Relaxed point defects in AlN (P63mc)

Each is one defect in a periodic cell, named by the atoms that it adds and removes. Nearby atoms may have rearranged, and its site needn't be the most stable one. Unless it was free, the lattice is the bulk crystal's, which may come from another functional.

Mn in place of one Al atom (Al31MnN32, charge +1, atomic moments summing to 2.8 μB), loosely relaxed in r2SCAN:
64
Lattice="-1.5534 8.0718 -4.9788 -1.5534 8.0718 4.9788 7.7671 2.6906 -4.9788" pbc="T T T"
N 4.664 9.866 -8.059
Al 6.218 8.966 -7.465
Al 4.632 11.647 -7.475
N 4.65 6.287 -5.571
N 0.054 8.934 -5.556
N 3.123 8.97 -5.569
N 6.215 8.972 -5.568
N 1.554 11.655 -5.568
N 4.668 11.669 -5.58
N 3.103 14.353 -5.566
N 4.666 17.042 -5.569
Al 4.624 4.516 -4.964
Al 3.099 7.18 -4.977
Al 6.17 7.195 -4.964
Al 1.593 9.873 -4.967
Al 4.667 9.873 -4.982
Al 3.106 12.564 -4.985
Al 4.655 15.244 -4.985
N 1.547 4.476 -3.074
N 4.653 4.491 -3.076
N 0.004 7.166 -3.078
N 3.104 7.178 -3.077
N 6.205 7.18 -3.076
N -1.549 9.865 -3.137
N 1.564 9.868 -3.078
N 4.664 9.878 -3.074
N 0.003 12.554 -3.079
N 3.109 12.558 -3.081
N 1.553 15.249 -3.08
N 4.66 15.246 -3.081
Al 3.104 3.583 -2.489
Al 1.558 6.272 -2.49
Al 4.653 6.284 -2.481
Al 0.033 8.951 -2.506
Al 3.115 8.97 -2.489
Al 6.217 8.976 -2.489
Al -1.557 11.692 -2.497
Al 1.559 11.659 -2.486
Al 4.659 11.668 -2.519
Al 0.005 14.351 -2.49
Al 3.103 14.354 -2.493
Al 1.556 17.037 -2.489
N -0.037 3.593 -0.576
N 1.55 6.273 -0.591
N -0.002 8.971 -0.609
N 3.112 8.977 -0.59
N -1.555 11.65 -0.602
N 1.556 11.658 -0.589
N 4.644 11.691 -0.577
N 0.009 14.335 -0.591
Mn 0.019 1.787 -0.044
Al 1.578 4.492 0.014
Al 0 7.176 -0.005
Al 3.106 7.176 0.004
Al 4.67 9.842 0.014
Al -1.548 9.864 -0.001
Al 1.554 9.867 -0.004
Al 0 12.548 -0.003
Al -1.539 15.207 0.012
N 0.003 7.175 1.898
N -1.545 9.863 1.91
N 1.555 9.864 1.899
Al 0.015 8.96 2.471
Al -1.562 11.659 2.461

Mn in place of one Al atom (Al31MnN32, charge +3, atomic moments summing to 1.1 μB), loosely relaxed in r2SCAN:
64
Lattice="-1.5534 8.0718 -4.9788 -1.5534 8.0718 4.9788 7.7671 2.6906 -4.9788" pbc="T T T"
N 4.662 9.856 -8.048
Al 4.595 11.625 -7.465
Al 6.218 8.963 -7.45
N 4.651 6.284 -5.568
N 3.089 8.969 -5.562
N 6.219 8.955 -5.553
N 1.565 11.665 -5.571
N 4.672 11.662 -5.59
N 3.107 14.354 -5.555
N 4.659 17.03 -5.566
N -0.097 9.012 -5.542
Al 4.616 4.531 -4.951
Al 3.094 7.181 -4.963
Al 4.659 9.865 -4.985
Al 3.12 12.567 -4.977
Al 4.656 15.23 -4.971
Al 6.148 7.191 -4.949
Al 1.604 9.914 -4.948
N -1.55 9.858 -3.198
N 1.546 4.479 -3.067
N 4.655 4.487 -3.08
N -0.001 7.169 -3.07
N 3.106 7.174 -3.067
N 6.212 7.174 -3.072
N 1.56 9.869 -3.078
N 4.663 9.875 -3.072
N 0.009 12.557 -3.071
N 3.115 12.553 -3.068
N 1.556 15.246 -3.079
N 4.669 15.241 -3.057
Al 4.671 11.668 -2.566
Al 3.102 3.582 -2.489
Al 1.562 6.273 -2.481
Al 4.65 6.279 -2.469
Al 0.068 8.935 -2.483
Al 3.117 8.965 -2.484
Al 6.213 8.982 -2.488
Al -1.55 11.731 -2.478
Al 1.568 11.658 -2.476
Al 3.101 14.35 -2.489
Al 0.007 14.369 -2.483
Al 1.541 17.029 -2.484
N 1.543 6.267 -0.581
N 0 8.971 -0.605
N 3.112 8.986 -0.585
N -1.548 11.652 -0.604
N 1.573 11.663 -0.582
N 4.759 11.697 -0.559
N -0.01 14.358 -0.582
N 0.007 3.492 -0.53
Mn 0.002 1.796 -0.003
Al 1.621 4.505 0.03
Al -0.001 7.173 0.002
Al 3.105 7.179 0.005
Al 4.669 9.805 0.034
Al -1.548 9.862 -0.019
Al 1.558 9.872 0.003
Al 0.009 12.556 -0.002
Al -1.566 15.185 0.036
N -0.001 7.186 1.916
N -1.553 9.868 1.877
N 1.546 9.863 1.911
Al -0.01 8.981 2.418
Al -1.552 11.646 2.412
